Relaxed structures from a DFT study of MoO2Cl2 adsorbed on GaN(0001), with NH2 on three in four of the top Ga atoms and NH3 on the rest

They can include metastable forms and reference structures, such as a clean host or a free molecule. Learned potentials proposed many of the starting structures, and made any amorphous part.

A slab (Cl2Ga48H36MoN60O2), relaxed in r2SCAN+rVV10 with the first 57 atoms held:
149
Lattice="11.0056 0 0 -5.5028 9.5311 0 0 0 33" pbc="T T F"
H 1.828 0.011 5
H -0.904 1.588 5
H 1.828 3.165 5
H 7.331 3.188 5
H 4.598 4.766 5
H 7.33 6.342 5
H 1.827 6.365 5
H -0.904 7.942 5
H 1.828 9.52 5
N 7.339 0.003 6.02
N 4.586 1.588 5.954
N 10.085 1.588 6.02
N 1.836 3.18 6.02
N 7.339 3.174 6.02
N -0.917 4.766 5.954
N 4.582 4.766 6.02
N -3.667 6.357 6.02
N 1.836 6.351 6.02
N -0.921 7.942 6.02
N 4.586 7.943 5.954
N -3.667 9.528 6.02
Ga 3.708 0.068 6.603
Ga 0.917 1.588 6.64
Ga 6.341 1.589 6.604
Ga 3.708 3.109 6.603
Ga -1.795 3.245 6.604
Ga 0.839 4.766 6.603
Ga 6.42 4.766 6.64
Ga -1.795 6.286 6.603
Ga 3.708 6.422 6.603
Ga 0.917 7.943 6.64
Ga 6.342 7.943 6.603
Ga 3.708 9.463 6.604
N 3.668 0 8.56
N 9.171 0 8.56
N 0.917 1.589 8.56
N 6.42 1.589 8.56
N -1.834 3.177 8.56
N 3.668 3.177 8.56
N 0.917 4.766 8.56
N 6.42 4.766 8.56
N -1.834 6.354 8.56
N 3.668 6.354 8.56
N -4.586 7.943 8.56
N 0.917 7.943 8.56
Ga 1.834 0 9.198
Ga 7.337 0 9.198
Ga -0.917 1.589 9.198
Ga 4.586 1.589 9.198
Ga 1.834 3.177 9.198
Ga 7.337 3.177 9.198
Ga -0.917 4.766 9.198
Ga 4.586 4.766 9.198
Ga -3.668 6.354 9.198
Ga 1.834 6.354 9.198
Ga -0.917 7.943 9.198
Ga 4.586 7.943 9.198
N 1.839 0.006 11.141
N 7.333 -0.001 11.143
N -0.914 1.581 11.141
N 1.829 3.17 11.133
N 7.334 3.177 11.144
N -0.92 4.763 11.14
N 4.59 4.766 11.131
N 1.828 6.364 11.137
N 7.335 6.354 11.137
N -0.911 7.941 11.146
N 4.586 7.949 11.149
N 4.591 1.587 11.15
Ga 9.16 0.005 11.796
Ga 0.916 1.586 11.806
Ga 6.428 1.587 11.798
Ga 3.663 3.183 11.773
Ga 9.173 3.167 11.781
Ga 0.921 4.765 11.771
Ga 6.419 4.769 11.794
Ga 3.665 6.35 11.769
Ga -1.838 6.353 11.784
Ga -4.577 7.949 11.783
Ga 0.918 7.95 11.812
Ga -1.832 9.527 11.793
N 0.915 1.583 13.744
N 3.66 3.189 13.706
N 9.178 3.16 13.719
N 0.923 4.764 13.702
N 6.416 4.774 13.726
N -1.843 6.345 13.729
N 3.663 6.348 13.702
N -4.575 7.957 13.727
N -1.824 9.527 13.743
N 9.144 0.004 13.754
N 6.433 1.589 13.762
N 0.922 7.958 13.762
Ga 4.58 1.607 14.294
Ga -0.908 4.754 14.292
Ga 4.584 7.935 14.271
Ga 1.846 0.011 14.409
Ga 7.316 0.006 14.444
Ga -0.911 1.583 14.41
Ga 1.828 3.181 14.39
Ga 7.349 3.206 14.386
Ga 4.583 4.77 14.376
Ga 1.836 6.345 14.377
Ga 7.326 6.357 14.395
Ga -0.917 7.922 14.399
N 4.624 7.848 16.246
N 2.021 0.157 16.303
N 10.117 1.393 16.319
N 4.567 1.801 16.265
N 1.704 3.193 16.295
N 7.492 3.379 16.263
N -0.845 4.66 16.272
N 4.612 4.673 16.287
N 7.138 6.406 16.294
N 1.88 6.456 16.272
N -0.86 7.676 16.276
H 4.599 2.829 16.474
H -0.014 4.093 16.536
H 0.955 6.804 16.545
H 5.441 7.281 16.523
H 2.06 8.389 16.548
N 1.977 9.414 16.489
H 8.449 0.211 16.572
H 3.698 1.403 16.635
H 1.834 2.222 16.587
H -1.733 4.228 16.58
H 5.413 5.222 16.6
H -0.747 5.609 16.642
H 3.767 7.394 16.585
H 4.686 8.798 16.632
H 5.34 1.34 16.736
H -0.022 1.775 16.683
H 7.615 2.497 16.745
H 2.483 3.678 16.729
H 6.636 3.739 16.675
H 3.82 5.149 16.704
H 1.946 5.561 16.742
H -3.576 7.277 16.719
H -1.751 7.379 16.651
H -2.759 9.09 16.685
H 9.412 1.961 16.78
H 7.576 5.637 16.791
H 1.191 0.045 16.873
H -0.537 8.438 16.862
O 5.348 0.038 18.388
O 7.486 1.807 18.593
Mo 6.982 0.213 18.819
Cl 3.047 8.034 19.017
Cl 6.752 0.178 21.093

A slab (Cl2Ga48H36MoN60O2), relaxed in r2SCAN+rVV10 with the first 57 atoms held:
149
Lattice="11.0056 0 0 -5.5028 9.5311 0 0 0 33" pbc="T T F"
H 1.828 0.011 5
H -0.904 1.588 5
H 1.828 3.165 5
H 7.331 3.188 5
H 4.598 4.766 5
H 7.33 6.342 5
H 1.827 6.365 5
H -0.904 7.942 5
H 1.828 9.52 5
N 7.339 0.003 6.02
N 4.586 1.588 5.954
N 10.085 1.588 6.02
N 1.836 3.18 6.02
N 7.339 3.174 6.02
N -0.917 4.766 5.954
N 4.582 4.766 6.02
N -3.667 6.357 6.02
N 1.836 6.351 6.02
N -0.921 7.942 6.02
N 4.586 7.943 5.954
N -3.667 9.528 6.02
Ga 3.708 0.068 6.603
Ga 0.917 1.588 6.64
Ga 6.341 1.589 6.604
Ga 3.708 3.109 6.603
Ga -1.795 3.245 6.604
Ga 0.839 4.766 6.603
Ga 6.42 4.766 6.64
Ga -1.795 6.286 6.603
Ga 3.708 6.422 6.603
Ga 0.917 7.943 6.64
Ga 6.342 7.943 6.603
Ga 3.708 9.463 6.604
N 3.668 0 8.56
N 9.171 0 8.56
N 0.917 1.589 8.56
N 6.42 1.589 8.56
N -1.834 3.177 8.56
N 3.668 3.177 8.56
N 0.917 4.766 8.56
N 6.42 4.766 8.56
N -1.834 6.354 8.56
N 3.668 6.354 8.56
N -4.586 7.943 8.56
N 0.917 7.943 8.56
Ga 1.834 0 9.198
Ga 7.337 0 9.198
Ga -0.917 1.589 9.198
Ga 4.586 1.589 9.198
Ga 1.834 3.177 9.198
Ga 7.337 3.177 9.198
Ga -0.917 4.766 9.198
Ga 4.586 4.766 9.198
Ga -3.668 6.354 9.198
Ga 1.834 6.354 9.198
Ga -0.917 7.943 9.198
Ga 4.586 7.943 9.198
N 1.835 0.003 11.143
N -0.912 1.586 11.136
N 4.585 1.587 11.146
N 1.831 3.172 11.137
N 7.337 3.185 11.137
N -0.919 4.767 11.145
N 4.592 4.765 11.137
N 1.833 6.36 11.137
N 7.333 6.353 11.145
N -0.916 7.939 11.144
N 4.587 7.943 11.148
N 1.829 9.527 11.136
Ga 9.164 0.005 11.78
Ga 0.917 1.587 11.803
Ga 6.428 1.592 11.777
Ga 3.665 3.183 11.777
Ga 9.172 3.17 11.779
Ga 0.923 4.767 11.776
Ga 6.42 4.766 11.806
Ga 3.667 6.348 11.781
Ga -1.84 6.355 11.793
Ga -4.581 7.946 11.793
Ga 0.916 7.944 11.803
Ga -1.834 9.525 11.79
N 9.155 0.007 13.719
N 0.918 1.586 13.741
N 6.433 1.598 13.716
N 3.664 3.186 13.717
N 9.175 3.163 13.718
N 0.926 4.767 13.713
N 6.418 4.767 13.748
N -1.847 6.349 13.747
N 3.667 6.342 13.722
N 0.914 7.944 13.742
N -4.582 7.954 13.747
N -1.826 9.523 13.742
Ga 4.594 1.6 14.275
Ga -0.909 4.753 14.288
Ga 4.572 7.944 14.282
Ga 1.845 0.016 14.407
Ga 7.323 0.003 14.396
Ga 10.093 1.578 14.395
Ga 1.829 3.179 14.391
Ga 7.346 3.184 14.393
Ga 4.585 4.757 14.404
Ga 1.834 6.355 14.392
Ga 7.32 6.355 14.411
Ga -0.911 7.927 14.405
N 7.17 0.077 16.309
N 1.99 0.172 16.309
N 10.105 1.424 16.309
N 4.655 1.684 16.26
N 1.737 3.213 16.301
N 7.492 3.273 16.296
N -0.856 4.66 16.278
N 4.579 4.724 16.342
N 1.889 6.437 16.304
N 7.109 6.408 16.312
N -0.86 7.732 16.307
N 4.458 7.983 16.268
H 4.699 2.676 16.544
H -0.006 4.123 16.54
H 3.564 7.532 16.538
H 5.497 1.166 16.569
H 3.797 1.272 16.636
H 1.853 2.241 16.598
H -1.72 4.183 16.588
H 3.794 5.306 16.632
H 5.393 5.3 16.581
H 0.99 6.84 16.58
H 4.486 8.977 16.562
H 8.02 0.465 16.711
H -0.067 1.876 16.675
H 9.348 1.981 16.698
H 7.354 2.36 16.719
H 2.56 3.671 16.683
H 6.747 3.832 16.698
H 1.856 5.505 16.708
H -0.789 5.608 16.656
H -3.692 7.319 16.704
H -1.755 7.472 16.701
H 5.234 7.451 16.666
H 1.644 8.662 16.681
H -2.856 9.047 16.714
H 1.123 0.115 16.832
H -0.499 8.52 16.834
H 7.609 5.714 16.857
O 6.394 4.261 18.98
Cl 3.526 2.672 19.274
Cl 3.981 6.456 19.268
Mo 4.881 4.431 19.688
O 5.152 4.398 21.339
